Relaxed structures from a DFT study of a Si dangling bond (backed by three C) near the interface of nitrided SiO2 on the polar faces of 4H-SiC

They can include metastable forms and reference structures, such as a clean host or a free molecule. Learned potentials proposed many of the starting structures, and made any amorphous part.

A periodic cell (C166H5N26O124Si244, net moment 1 μB), relaxed in HSE06:
565
Lattice="10.6704 11.089 0 -11.524 11.089 0 -0.4669 -0.38 26.8402" pbc="T T T"
C -3.533 11.788 0.562
C 7.564 11.788 0.562
C 3.29 7.291 0.707
C 0.206 7.943 0.696
C -9.491 13.149 0.731
C 1.606 13.149 0.731
C 2.863 18.38 0.707
C -0.221 19.032 0.696
C -0.966 2.938 0.821
C -4.759 6.516 0.767
C -1.392 14.027 0.821
C -5.186 17.605 0.767
C 1.216 5.058 0.886
N -2.722 8.785 0.913
N 8.375 8.785 0.913
N -5.69 9.565 0.895
N 5.407 9.565 0.895
N -0.551 10.968 0.922
N 10.546 10.968 0.922
C 0.789 16.147 0.886
N -1.848 5.822 1.032
N -8.645 10.248 0.966
N 2.452 10.248 0.966
N -6.515 12.465 0.951
N 4.582 12.465 0.951
N -4.427 14.696 0.996
N 6.671 14.696 0.996
N -7.328 15.372 0.999
N 3.769 15.372 0.999
N -2.275 16.911 1.032
Si -6.069 7.853 1.306
Si 5.028 7.853 1.307
Si -1.05 9.286 1.317
Si -3.992 10.006 1.278
Si 7.105 10.006 1.278
Si -1.792 12.221 1.329
Si 9.305 12.221 1.329
Si 1.566 19.638 1.35
Si -1.476 20.375 1.316
Si 0.768 3.331 1.445
Si 2.947 5.516 1.445
Si -3.05 7.075 1.423
Si 1.993 8.549 1.35
Si -6.956 10.757 1.387
Si 4.141 10.757 1.387
Si -9.945 11.412 1.379
Si 1.153 11.412 1.38
Si -4.84 12.99 1.372
Si 6.257 12.99 1.372
Si -7.762 13.677 1.386
Si 3.335 13.677 1.386
Si 0.341 14.42 1.445
Si 2.521 16.605 1.445
Si -3.477 18.164 1.423
Si -2.32 4.135 1.454
Si -0.16 6.248 1.487
Si -2.747 15.224 1.454
Si -5.68 15.866 1.457
Si 5.417 15.866 1.457
Si -0.587 17.337 1.486
C -6.104 7.773 3.217
C 4.993 7.773 3.217
C 1.992 8.496 3.244
C -0.97 9.237 3.226
C -3.967 10.029 3.203
C 7.13 10.029 3.203
C -1.839 12.221 3.23
C 9.258 12.221 3.23
C 1.566 19.585 3.244
C -1.397 20.326 3.226
C 0.748 3.333 3.309
C -2.265 4.087 3.318
C 2.883 5.564 3.311
C -0.119 6.287 3.335
C -3.119 7.056 3.296
C -6.955 10.732 3.27
C 4.143 10.732 3.27
C -9.944 11.467 3.266
C 1.153 11.467 3.267
C -4.812 12.944 3.26
C 6.285 12.944 3.26
C -7.81 13.679 3.277
C 3.287 13.679 3.277
C 0.321 14.421 3.309
C -2.692 15.176 3.318
C -5.667 15.917 3.32
C 5.43 15.917 3.32
C 2.457 16.653 3.311
C -0.546 17.376 3.335
C -3.546 18.145 3.296
Si 0.301 1.604 3.898
Si 2.455 3.829 3.926
Si -0.549 4.56 3.936
Si -3.54 5.328 3.936
Si 4.584 6.063 3.92
Si 1.591 6.786 3.922
Si -1.408 7.538 3.919
Si -4.399 8.298 3.875
Si 6.699 8.298 3.874
Si -7.388 9.005 3.878
Si 3.709 9.005 3.878
Si 0.722 9.738 3.886
Si -2.258 10.486 3.859
Si 8.839 10.486 3.859
Si -5.247 11.229 3.893
Si 5.85 11.229 3.893
Si -8.237 11.958 3.906
Si 2.861 11.958 3.907
Si -0.126 12.693 3.898
Si -3.116 13.44 3.904
Si 7.981 13.441 3.904
Si -6.096 14.178 3.912
Si 5.001 14.178 3.912
Si 2.028 14.918 3.926
Si -0.976 15.649 3.936
Si -3.967 16.417 3.936
Si 4.157 17.152 3.92
Si 1.164 17.875 3.921
Si -1.835 18.627 3.918
Si 0.296 20.827 3.886
C 0.3 1.607 5.787
C 2.448 3.834 5.807
C -0.548 4.568 5.812
C -3.54 5.325 5.813
C 4.581 6.063 5.804
C 1.588 6.791 5.808
C -1.41 7.537 5.802
C -4.403 8.283 5.78
C 6.695 8.283 5.78
C -7.387 9.003 5.783
C 3.71 9.003 5.783
C 0.727 9.735 5.782
C -2.261 10.479 5.763
C 8.836 10.479 5.763
C -5.248 11.226 5.792
C 5.849 11.226 5.792
C -8.234 11.962 5.797
C 2.863 11.962 5.798
C -0.126 12.695 5.787
C -3.112 13.439 5.793
C 7.985 13.439 5.794
C -6.091 14.182 5.798
C 5.006 14.182 5.798
C 2.021 14.923 5.807
C -0.975 15.657 5.812
C -3.967 16.413 5.813
C 4.154 17.152 5.804
C 1.161 17.88 5.808
C -1.836 18.626 5.802
C 0.3 20.824 5.781
Si 0.737 3.334 6.414
Si -2.264 4.083 6.412
Si 2.877 5.563 6.421
Si -0.128 6.304 6.415
Si -3.119 7.05 6.424
Si -6.103 7.784 6.424
Si 4.995 7.784 6.424
Si 2.008 8.513 6.428
Si -0.979 9.257 6.417
Si -3.968 9.998 6.412
Si 7.129 9.998 6.412
Si -6.956 10.728 6.418
Si 4.141 10.728 6.418
Si -9.942 11.458 6.403
Si 1.155 11.458 6.404
Si -1.834 12.197 6.399
Si 9.264 12.198 6.398
Si -4.817 12.948 6.422
Si 6.28 12.948 6.422
Si -7.795 13.689 6.417
Si 3.302 13.689 6.417
Si 0.31 14.423 6.414
Si -2.691 15.172 6.411
Si -5.672 15.912 6.427
Si 5.426 15.912 6.427
Si 2.45 16.652 6.421
Si -0.554 17.393 6.415
Si -3.545 18.139 6.424
Si 1.581 19.602 6.428
Si -1.406 20.347 6.416
C -1.407 1.104 8.275
C 0.737 3.337 8.294
C -2.27 4.089 8.282
C -5.249 4.822 8.314
C 2.879 5.562 8.297
C -0.133 6.309 8.29
C -3.116 7.045 8.315
C -6.104 7.778 8.313
C 4.993 7.778 8.313
C -9.091 8.511 8.324
C 2.006 8.511 8.324
C -0.978 9.26 8.309
C -3.97 9.995 8.304
C 7.127 9.995 8.304
C -6.957 10.727 8.314
C 4.14 10.727 8.314
C -9.939 11.453 8.282
C 1.158 11.453 8.282
C -1.834 12.192 8.276
C -4.817 12.951 8.31
C 6.28 12.952 8.309
C -7.79 13.693 8.293
C 3.307 13.692 8.293
C 0.31 14.426 8.294
C -2.697 15.177 8.281
C -5.676 15.91 8.314
C 2.452 16.651 8.297
C -0.559 17.398 8.289
C -3.542 18.134 8.315
C -1.404 20.35 8.308
Si -1.004 2.837 8.865
Si -3.966 3.593 8.937
Si 1.165 5.097 8.89
Si -1.829 5.805 8.933
Si -4.825 6.547 8.945
Si -2.684 8.773 8.94
Si -5.676 9.495 8.947
Si 5.421 9.495 8.947
Si -11.64 10.984 8.935
Si -0.542 10.984 8.935
Si -3.537 11.718 8.934
Si 7.561 11.719 8.933
Si -6.526 12.455 8.94
Si 4.571 12.455 8.94
Si -9.488 13.167 8.887
Si 1.609 13.167 8.887
Si -1.431 13.926 8.865
Si -4.392 14.682 8.937
Si -7.379 15.416 8.95
Si 3.718 15.416 8.95
Si 0.738 16.185 8.89
Si -2.254 16.893 8.931
Si -5.252 17.635 8.945
Si -3.111 19.862 8.939
Si -7.809 7.279 8.958
Si 3.289 7.279 8.958
Si 0.293 8.022 8.953
Si -8.667 10.235 8.955
Si 2.431 10.235 8.956
Si -0.135 19.111 8.952
C -1.011 2.836 10.712
C 1.167 5.109 10.749
C -9.477 13.156 10.746
C 1.62 13.156 10.746
C -1.439 13.924 10.712
C 0.74 16.198 10.749
C -3.958 3.598 10.829
C -1.824 5.801 10.833
C -4.822 6.545 10.839
C -2.682 8.78 10.832
C -5.683 9.484 10.846
C 5.414 9.484 10.847
C -11.632 10.993 10.838
C -0.535 10.992 10.838
C -3.535 11.723 10.829
C 7.563 11.725 10.827
C -6.531 12.455 10.833
C 4.566 12.455 10.833
C -4.385 14.687 10.829
C -2.249 16.888 10.828
C -5.248 17.634 10.839
C -3.109 19.869 10.831
C -7.817 7.27 10.862
C 3.28 7.27 10.862
C 0.28 8.018 10.859
C -8.674 10.229 10.864
C 2.424 10.229 10.865
C -7.376 15.418 10.856
C 3.721 15.418 10.856
C -0.148 19.107 10.859
Si 0.733 3.335 11.139
Si 0.306 14.424 11.139
Si -1.388 1.145 11.433
Si -2.231 4.064 11.435
Si -3.106 7.049 11.433
Si 7.12 10.001 11.448
Si -1.815 12.233 11.433
Si -4.824 12.963 11.438
Si 6.274 12.963 11.437
Si -2.657 15.153 11.434
Si -3.532 18.137 11.427
Si -5.231 4.823 11.477
Si 2.845 5.542 11.489
Si -0.12 6.277 11.487
Si -6.111 7.752 11.492
Si 4.988 7.752 11.492
Si -9.113 8.495 11.484
Si 1.985 8.495 11.485
Si -0.979 9.282 11.473
Si -3.978 10.001 11.451
Si -6.958 10.727 11.459
Si 4.14 10.727 11.46
Si -9.934 11.485 11.501
Si 1.163 11.485 11.501
Si -7.819 13.69 11.46
Si 3.278 13.69 11.46
Si -5.659 15.911 11.477
Si 2.418 16.63 11.489
Si -0.547 17.366 11.486
Si -1.406 20.371 11.473
C 0.734 3.33 12.862
C 0.307 14.419 12.862
C -1.37 1.174 13.33
C -3.098 7.061 13.296
C -3.989 10.011 13.336
C 7.111 10.02 13.333
C -6.962 10.713 13.348
C 4.136 10.713 13.35
C -1.797 12.261 13.33
C -4.841 12.975 13.306
C 6.256 12.976 13.306
C -3.515 18.142 13.287
C -2.194 4.051 13.351
C -5.191 4.833 13.391
C 2.823 5.503 13.426
C -0.129 6.253 13.439
C -6.13 7.722 13.412
C 4.963 7.72 13.417
C -9.132 8.485 13.368
C 1.967 8.485 13.369
C -0.986 9.315 13.381
C -7.837 13.703 13.367
C 3.261 13.703 13.367
C -2.62 15.139 13.351
C -5.618 15.922 13.391
C 2.397 16.592 13.425
C -0.555 17.341 13.439
C -1.414 20.404 13.38
C -9.933 11.508 13.487
C 1.164 11.508 13.488
Si 0.358 1.842 13.885
Si -2.691 2.36 13.919
Si 2.209 3.737 13.878
Si -0.374 4.383 13.89
Si -3.431 5.334 13.918
Si 6.706 8.264 13.941
Si -7.416 8.983 13.924
Si 3.681 8.985 13.928
Si -2.296 10.556 13.939
Si 8.803 10.559 13.941
Si -5.27 11.252 13.94
Si 5.827 11.254 13.941
Si -0.069 12.931 13.886
Si -3.118 13.447 13.919
Si 1.783 14.826 13.878
Si -0.8 15.472 13.891
Si -3.859 16.421 13.918
Si -1.42 7.585 13.952
Si -4.398 8.266 13.963
Si -8.19 11.98 13.999
Si 2.907 11.98 14
Si -6.103 14.218 13.986
Si 4.994 14.219 13.986
Si -1.846 18.674 13.951
Si -6.546 5.962 14.052
Si 4.55 5.96 14.055
Si 1.565 6.734 14.08
Si -10.381 9.745 14.061
Si 0.717 9.745 14.063
Si 1.138 17.822 14.079
C 0.733 3.3 15.175
C 0.306 14.39 15.175
H -4.384 8.262 15.443
O -3.135 5.458 15.529
O -7.618 8.943 15.546
O 3.481 8.945 15.549
O -3.567 16.548 15.529
O -2.709 2.193 15.557
O -2.551 10.742 15.573
O 8.549 10.744 15.573
O -7.885 12.062 15.622
O 3.213 12.063 15.622
O -3.136 13.281 15.557
O 4.546 5.672 15.694
N -1.591 7.782 15.664
N -5.226 11.505 15.681
N 5.872 11.506 15.682
N -6.151 14.195 15.747
N 4.946 14.197 15.747
O 4.122 16.764 15.691
N -2.029 18.876 15.663
N 0.734 9.431 15.807
N 0.304 20.519 15.805
N 1.63 6.8 15.859
N 1.201 17.889 15.857
Si -3.605 11.848 16.183
Si 7.493 11.848 16.183
H 0.717 3.272 16.262
Si -8.974 8.442 16.281
Si 2.126 8.442 16.283
Si -6.469 12.558 16.285
Si 4.628 12.56 16.285
H 0.291 14.361 16.263
Si -2.104 6.325 16.424
Si -2.538 17.418 16.423
O -0.734 5.45 16.693
Si -0.618 8.78 16.691
Si -6.51 15.584 16.732
Si 4.588 15.587 16.73
O -1.167 16.543 16.688
Si -1.05 19.871 16.69
Si 0.61 6.264 17.175
Si 0.179 17.354 17.172
O -4.97 5.18 17.704
O -2.87 6.771 17.745
O 0.028 7.689 17.716
O -5.399 16.267 17.706
O -3.301 17.862 17.745
O -0.403 18.779 17.713
O -8.523 8.443 17.809
O 2.577 8.442 17.811
O -1.312 9.702 17.823
O -3.613 11.96 17.762
O 7.485 11.96 17.762
O -7.595 15.02 17.839
O 3.503 15.023 17.839
O -1.742 20.792 17.823
O -6.622 12.607 17.9
O 4.475 12.609 17.9
Si -4.214 6.348 18.519
Si -4.645 17.437 18.52
O 1.154 5.664 18.604
O 0.722 16.753 18.602
O -5.128 7.674 18.695
O 5.963 7.671 18.697
O 0.28 0.664 18.828
O -0.149 11.755 18.829
Si -7.526 13.673 18.751
Si 3.571 13.676 18.75
O -9.009 13.078 18.956
O 2.087 13.08 18.955
Si -1.082 10.48 19.215
Si -1.509 21.57 19.215
Si -8.636 8.86 19.347
Si 2.461 8.862 19.349
O -5.07 10.337 19.307
O 6.029 10.336 19.308
Si -3.904 11.467 19.261
Si 7.194 11.468 19.262
O -9.029 10.426 19.382
O 2.066 10.428 19.379
Si -9.804 11.836 19.568
Si 1.292 11.838 19.567
Si -5.564 8.839 19.733
Si 5.532 8.839 19.734
O -2.527 10.833 19.769
O 8.572 10.838 19.771
O -3.651 5.807 19.925
O -4.08 16.895 19.926
Si 0.681 6.381 20.023
O -7.154 8.773 19.969
O 3.942 8.779 19.973
Si 0.252 17.469 20.021
O -0.954 6.207 20.122
O 1.426 7.842 20.08
O -4.111 12.809 20.131
O 6.984 12.81 20.131
O -1.383 17.297 20.121
O 0.998 18.93 20.078
O -6.908 13.869 20.222
O 4.188 13.871 20.222
O -0.378 9.834 20.563
O -0.805 20.921 20.563
Si -2.29 5.506 20.747
Si -2.719 16.595 20.747
O -2.174 3.878 20.847
O -2.601 14.967 20.848
O -4.889 8.466 21.143
O 6.208 8.465 21.144
O -10.107 11.971 21.166
O 0.991 11.972 21.166
Si -3.184 2.699 21.329
Si -3.61 13.788 21.329
O 1.19 5.674 21.395
O 0.761 16.763 21.393
Si -6.397 13.696 21.741
Si 4.7 13.697 21.741
Si -10.888 10.697 21.829
Si 0.209 10.698 21.829
O -4.98 14.468 21.883
O 6.117 14.469 21.882
O -2.529 6.103 22.22
O -3.477 10.411 22.16
O 7.619 10.41 22.16
O -6.08 12.163 22.174
O 5.017 12.163 22.173
O -2.957 17.193 22.219
O -2.462 1.832 22.494
Si -4.481 9.205 22.501
Si 6.615 9.204 22.502
O -2.888 12.921 22.494
O -0.57 0.069 22.774
O -9.837 9.934 22.799
O 1.261 9.936 22.799
O -0.996 11.159 22.774
O -7.53 14.207 22.756
O 3.567 14.206 22.756
Si 1.293 5.779 22.999
Si -2.554 11.42 23.003
Si 8.543 11.42 23.002
Si 0.866 16.868 22.997
O -5.758 9.817 23.269
O 5.339 9.817 23.269
O -3.751 8.144 23.428
O 7.345 8.144 23.43
O 1.842 4.367 23.523
Si -3.362 6.594 23.49
O 2.337 6.917 23.462
Si 4.866 11.327 23.55
O 1.415 15.456 23.522
Si -3.79 17.683 23.491
O 1.91 18.005 23.461
Si -6.231 11.326 23.551
O -4.696 5.699 23.688
O -5.122 16.788 23.689
O -0.091 6.108 23.754
O -0.518 17.196 23.754
O -7.79 11.302 23.884
O 3.307 11.304 23.883
Si 3.189 3.663 24.033
Si 2.762 14.752 24.033
Si -9.061 10.365 24.161
Si 2.037 10.366 24.161
O -2.905 11.104 24.568
O 8.192 11.104 24.568
O -6.515 7.318 24.684
O 4.583 7.317 24.685
O 4.196 4.685 24.778
Si -5.806 5.866 24.838
Si 5.291 5.866 24.838
O -2.453 6.533 24.804
Si -8.109 7.525 24.798
Si 2.989 7.526 24.798
O -5.379 11.957 24.796
O 5.719 11.958 24.795
O 3.768 15.774 24.778
O -2.879 17.623 24.804
O -8.543 9.056 24.927
O 2.556 9.057 24.926
Si -0.97 6.047 25.111
O -10.007 11.232 25.133
O 1.091 11.233 25.133
O -8.877 13.634 25.071
O 2.219 13.635 25.071
Si -1.396 17.135 25.11
O -0.046 2.17 25.234
O -0.473 13.258 25.234
O -2.816 2.36 25.369
O -3.243 13.449 25.369
O -1.12 4.47 25.491
Si -3.916 11.952 25.525
Si 7.181 11.952 25.525
O -1.547 15.559 25.491
Si 1.432 1.661 25.694
Si 1.005 12.75 25.694
Si -1.358 2.911 25.845
Si -1.785 14 25.845
O 2.545 6.72 26.143
O -0.298 7.138 26.144
O 2.118 17.808 26.143
O -0.724 18.226 26.143
O -4.995 5.876 26.227
O -5.422 16.965 26.227
H 0.788 4.684 26.637
H 0.361 15.772 26.637
